Relaxed surfaces of ZrMoP (P-62m)

Miller indices refer to the conventional cell with roughly a = 6.9 Å, c = 3.4 Å. A slab's termination, or an adsorbate's site, needn't be the most stable one. Unless it was free, the lattice is the bulk crystal's, which may come from another functional.

A (11-21) slab (15 Mo, 15 P and 15 Zr atoms), relaxed in r2SCAN with the first 13 atoms held:
45
Lattice="7.7464 0 0 -1.5744 7.5847 0 0 0 26.0006" pbc="T T F"
P 3.065 3.767 11.167
Mo 4.613 5.669 11.159
P 6.938 2.18 12.389
P 0.724 7.236 12.389
Zr 4.919 0.365 12.625
Zr -0.642 4.89 12.625
Mo 4.613 3.274 13.004
Mo 2.268 5.182 13.004
Zr 1.812 2.226 13.139
P 4.598 5.65 13.611
Mo 6.145 7.552 13.604
P 3.831 1.535 14.834
P 0.724 4.063 14.834
P 5.349 3.31 7.562
P 2.153 5.91 7.562
Zr 4.076 0.963 7.852
Zr 0.114 4.186 7.852
Mo 7.007 1.382 8.233
Mo -0.071 7.142 8.233
Zr 4.862 5.975 8.255
P 1.604 1.971 8.463
Mo 3.107 3.819 8.689
P 5.417 0.246 9.962
P -0.86 5.354 9.962
Zr 5.57 2.933 10.229
Zr 1.74 6.049 10.229
Mo 3.062 1.392 10.517
Mo 0.741 3.281 10.517
Zr 0.295 0.363 10.698
Zr 6.42 2.258 15.095
Zr 0.906 6.745 15.095
Mo 6.135 5.144 15.488
Mo 3.79 7.053 15.488
Zr 3.34 4.105 15.621
Mo 1.515 1.862 16.034
P 6.14 7.546 15.999
Zr 3.944 1.117 17.418
Zr 0.292 4.089 17.418
P 5.356 3.418 17.521
P 2.258 5.939 17.521
Mo 6.897 1.358 17.788
Mo -0.072 7.029 17.788
Zr 4.939 6.07 17.876
Mo 2.977 3.658 18.332
P 1.461 1.796 18.526

A (10-10) slab (9 Mo, 9 P and 9 Zr atoms), relaxed in r2SCAN:
27
Lattice="3.4455 0 0 0 6.9379 0 0 0 31.8642" pbc="T T F"
Zr 0 4.955 7.673
P 1.723 0.049 7.995
Mo 1.723 2.604 8.392
P 0 3.427 9.889
Mo 1.723 5.214 9.928
Zr 0 0.678 9.978
Mo 1.723 2.603 11.425
P 1.723 6.93 11.945
Zr 0 4.842 12.339
Zr 0 1.39 13.518
P 1.723 3.45 13.928
Mo 1.723 6.045 14.419
Mo 1.723 1.724 15.932
Zr 0 4.12 15.932
P 0 6.915 15.932
Mo 1.723 6.045 17.445
P 1.723 3.45 17.936
Zr 0 1.39 18.347
Zr 0 4.842 19.525
P 1.723 6.93 19.92
Mo 1.723 2.603 20.44
Zr 0 0.678 21.886
Mo 1.723 5.214 21.937
P 0 3.427 21.976
Mo 1.723 2.604 23.472
P 1.723 0.049 23.869
Zr 0 4.955 24.191

A (20-21) slab (15 Mo, 15 P and 15 Zr atoms), relaxed in r2SCAN with the first 16 atoms held:
45
Lattice="6.9379 0 0 3.469 9.1426 0 0 0 25.6271" pbc="T T F"
Mo 5.193 6.492 11.334
Zr 5.539 3.601 12.029
P 6.938 1.263 12.089
Mo 4.342 0.94 12.459
Mo 7.81 5.499 12.473
P 6.938 7.791 12.466
Zr 9.737 7.791 12.466
P 3.469 5.176 12.844
Zr 2.07 2.838 12.904
Mo 5.193 9.089 13.598
Zr 5.539 6.198 14.293
P 6.938 3.86 14.353
P 3.469 1.245 14.731
Zr 6.268 1.245 14.731
Mo 4.342 3.537 14.724
Mo 7.81 8.096 14.738
P 3.416 5.083 7.632
Zr 9.107 7.449 7.658
P 6.968 2.59 7.895
Mo 7.857 4.898 8.028
Mo 0.816 0.318 8.074
Zr 2.766 2.52 8.102
P 6.842 8.999 8.198
Zr 5.439 6.691 8.408
Mo 5.217 3.92 9.048
Zr 5.514 1.009 9.705
P 3.469 7.79 9.858
Mo 7.816 2.898 10.219
P 6.925 5.197 10.224
Mo 7.827 7.466 10.158
Zr 2.792 5.149 10.271
Zr 2.053 0.223 10.619
P 3.486 2.56 10.604
Zr 8.96 5.461 15.135
P 3.497 7.791 15.081
Mo 1.759 2.608 15.95
Zr 5.476 8.875 16.548
P 6.9 6.541 16.776
Mo 4.442 1.485 16.916
Zr 6.323 3.911 16.894
Mo 4.206 6.059 16.947
P 3.645 3.669 17.107
Zr 9.109 8.123 17.275
P 6.916 1.334 17.36
Mo 2.049 5.251 17.864

A (10-11) slab (12 Mo, 12 P and 12 Zr atoms), relaxed in r2SCAN with the first 14 atoms held:
36
Lattice="6.9379 0 0 3.469 6.9262 0 0 0 26.6669" pbc="T T F"
Mo 0.873 1.26 11.241
P 3.469 0.834 11.485
Zr 2.799 3.428 11.983
P 6.938 3.428 11.983
P 3.469 6.022 12.482
Mo 7.81 5.596 12.726
Zr 5.539 1.325 13.189
Mo 5.193 4.285 13.478
Zr 2.07 0.318 13.767
Mo 7.81 2.974 14.23
P 3.469 2.548 14.474
Zr 2.799 5.142 14.972
P 6.938 5.142 14.972
P 6.938 0.81 15.47
Mo 5.356 0.664 7.786
Zr 5.569 3.646 7.971
P 6.857 6.015 8.31
Mo 4.318 6.503 8.408
P 7.12 1.798 8.933
Zr 2.872 1.635 9.05
P 3.394 4.307 9.295
Mo 7.818 3.936 9.755
Zr 8.966 6.55 10.224
Mo 5.209 2.566 10.474
Zr 5.508 5.528 10.777
Mo 4.351 0.394 15.74
Zr 5.491 3.062 16.158
Mo 5.211 5.979 16.458
Zr 2.024 2.036 16.805
Mo 7.83 4.686 17.197
P 3.377 4.297 17.664
Zr 6.276 0.056 17.857
P 7.008 6.919 18.01
Mo 4.406 2.156 18.493
P 6.85 2.603 18.517
Zr 5.639 4.889 18.898
